Relaxed point defects in PbSc2O4 (Pnma)

Each is one defect in a periodic cell, named by the atoms that it adds and removes. Nearby atoms may have rearranged, and its site needn't be the most stable one. Unless it was free, the lattice is the bulk crystal's, which may come from another functional.

One O vacancy (O63Pb16Sc32), relaxed in r2SCAN:
111
Lattice="-9.8162 -6.3863 0 19.6325 0 0 9.8162 12.7726 11.4235" pbc="T T T"
O -3.785 -5.588 0.231
O 6.025 -5.588 0.225
O -3.807 -2.389 0.21
O 6.009 -2.401 0.21
O -0.747 -2.379 0.809
O 9.069 -2.411 0.809
O 9.08 0.798 0.807
O 18.907 0.798 0.82
Sc 0.684 -3.997 1.274
Sc 10.532 -3.983 1.273
Sc 4.128 -2.385 1.254
Sc 13.945 -2.404 1.254
Sc 0.716 -0.807 1.273
Sc 10.5 -0.793 1.274
Sc 4.129 0.798 1.283
Sc 13.934 0.798 1.255
O 2.027 -2.422 1.429
O 11.843 -2.368 1.429
Pb 7.325 -3.98 1.6
Pb -2.491 -0.81 1.6
O 11.838 0.798 1.599
Pb -2.513 -3.997 1.676
Pb 7.304 -0.792 1.676
O 2.03 0.798 1.69
O 4.752 -0.807 2.457
O 14.484 -0.808 2.489
O 4.752 2.403 2.457
O 14.484 2.404 2.489
O -0.192 -0.819 3.235
O 9.598 -0.827 3.231
O 9.598 2.423 3.231
O 19.441 2.416 3.235
Pb 12.272 -0.861 4.055
O 6.945 0.798 4.07
O 16.752 0.798 4.059
Pb 12.272 2.457 4.055
O 6.951 4.001 4.129
O 16.767 3.982 4.129
Pb 2.204 -0.73 4.161
Pb 2.204 2.327 4.161
Sc -4.214 -0.812 4.438
Sc 5.558 -0.794 4.43
Sc -0.884 0.798 4.379
Sc 9.058 0.798 4.442
Sc 5.558 2.391 4.43
Sc 15.419 2.409 4.438
Sc 9.015 3.975 4.509
Sc 18.831 4.007 4.509
O 4.252 0.798 4.909
O 14.018 0.798 4.904
O 14.028 3.943 4.94
O 4.212 4.04 4.94
O 10.932 0.798 5.498
O 10.904 3.981 5.563
O 20.721 4.002 5.563
O -0.966 2.285 5.893
O 8.729 2.364 5.919
O 18.545 5.618 5.919
O 8.85 5.698 5.893
O 15.488 2.393 6.547
O 5.672 5.59 6.547
O 5.637 2.425 6.553
O 15.453 5.557 6.553
Sc 10.618 2.362 6.944
Sc 20.434 5.621 6.944
Sc 4.151 3.998 7.002
Sc 13.967 3.984 7.002
Sc 14.064 7.185 6.986
Sc 23.892 7.185 6.994
Sc 0.776 2.505 7.079
Sc 10.593 5.478 7.079
O 2.861 2.37 7.311
O 12.678 5.613 7.311
Pb 7.532 7.185 7.318
Pb 17.328 7.185 7.295
O 12.709 2.37 7.353
Pb 7.232 3.983 7.4
Pb 17.048 4 7.4
O 2.893 5.613 7.353
O 10.054 7.185 8.141
O 10.07 3.946 8.237
O 0.254 4.037 8.237
O 19.821 7.185 8.181
O 5.203 3.996 8.917
O 15.019 3.987 8.917
O 5.104 7.185 8.977
O 14.903 7.185 8.964
O 7.79 5.595 9.781
O 17.6 5.597 9.804
Pb 12.392 7.185 9.792
Pb 22.219 7.185 9.765
O 7.79 8.774 9.781
O 17.6 8.773 9.804
Pb 12.242 10.388 9.902
Pb 22.059 10.367 9.902
Sc 9.134 7.185 10.148
Sc 18.956 7.185 10.14
Sc 9.079 10.382 10.15
Sc 18.895 10.373 10.15
Sc 5.709 5.598 10.194
Sc 15.511 5.595 10.178
Sc 5.709 8.771 10.194
Sc 15.511 8.774 10.178
O 0.728 5.589 10.609
O 10.523 5.583 10.591
O 10.523 8.786 10.591
O 20.36 8.78 10.609
O 3.822 8.756 11.215
O 13.648 8.759 11.205
O 13.638 11.999 11.215
O 23.464 11.997 11.205
